Relaxed structures: ZnSe0.5Te0.5/CdS0.875Se0.125 on InP(001)

Each layer is strained to the substrate's lattice, and an alloy is one quasirandom cell.

A superlattice of the two layers (Cd24S21Se17Te10Zn24), relaxed in r2SCAN:
96
Lattice="8.3226 0 0 0 8.3226 0 0 0 35.2329" pbc="T T T"
Zn 8.243 4.143 0.735
Zn 4.147 0.014 0.839
Zn 8.32 0.019 0.809
Zn 4.241 4.179 0.771
Se 2.059 0.024 2.194
Se 6.25 0.015 2.17
Se 6.258 4.149 2.185
Te 2.065 4.158 2.223
Zn 6.318 6.254 3.51
Zn 6.253 2.067 3.57
Zn 1.994 6.361 3.631
Zn 2.072 1.984 3.687
Se 4.198 2.032 4.993
Se 8.285 2.054 4.997
Te 4.193 6.267 5.047
Se 8.28 6.288 5.006
Zn 8.303 4.168 6.315
Zn 8.231 0.018 6.423
Zn 4.166 4.026 6.424
Zn 4.26 0.105 6.535
Se 6.281 0.054 7.939
Te 2.041 4.112 7.938
Te 2.05 0.028 7.953
Te 6.271 4.139 7.951
Zn 6.256 6.369 9.351
Zn 6.337 1.991 9.47
Zn 2.097 6.224 9.467
Zn 1.957 2.07 9.582
Se 8.273 2.043 11.002
Te 4.188 2.055 10.988
Te 4.212 6.279 10.994
Te 8.296 6.27 10.985
Zn 8.225 4.063 12.414
Zn 8.308 0.089 12.517
Zn 4.301 4.161 12.521
Zn 4.165 0.016 12.621
Se 2.044 0.038 13.919
Se 6.275 0.03 13.942
Te 2.063 4.131 13.903
Se 6.296 4.125 13.954
Zn 6.347 6.249 15.264
Zn 1.967 6.338 15.313
Zn 2.092 1.991 15.424
Zn 6.263 2.063 15.372
Se 4.184 2.038 16.738
Te 4.168 6.272 16.724
Se 8.31 6.277 16.745
Se 0.005 2.041 16.75
Cd 0.063 4.157 18.328
Cd 8.31 0.002 18.436
Cd 4.097 4.079 18.41
Cd 4.185 0.069 18.513
S 2.065 0.008 19.93
S 2.058 4.145 19.922
Se 6.264 4.147 19.91
S 6.268 0.01 19.963
Cd 2.071 2.078 21.419
Cd 2.083 6.237 21.395
Cd 6.252 2.04 21.487
Cd 6.242 6.278 21.463
S 0.019 2.073 22.919
S 4.144 2.073 22.909
S 0.019 6.243 22.905
S 4.145 6.243 22.906
Cd 0 4.157 24.37
Cd 4.162 4.158 24.38
Cd 0.005 8.32 24.379
Cd 4.159 8.318 24.389
S 2.075 0.011 25.847
S 2.075 4.144 25.846
S 6.249 0.011 25.852
S 6.249 4.143 25.851
Cd 2.078 2.075 27.338
Cd 2.023 6.242 27.282
Cd 6.299 6.237 27.301
Cd 6.243 2.078 27.359
S 0.01 2.07 28.828
S 4.149 2.068 28.823
Se 4.151 6.249 28.826
S 0.01 6.251 28.832
Cd 0.016 0.002 30.327
Cd 4.097 4.102 30.344
Cd 0.057 4.159 30.288
Cd 4.142 0.053 30.382
S 6.253 0.006 31.801
S 2.066 0.006 31.855
S 2.063 4.158 31.865
Se 6.253 4.161 31.85
Cd 2.081 2.08 33.343
Cd 2.077 6.246 33.343
Cd 6.23 2.003 33.357
Cd 6.24 6.325 33.36
S 4.161 2.068 34.839
S 8.313 2.057 34.811
S 4.162 6.277 34.837
S 8.316 6.268 34.831
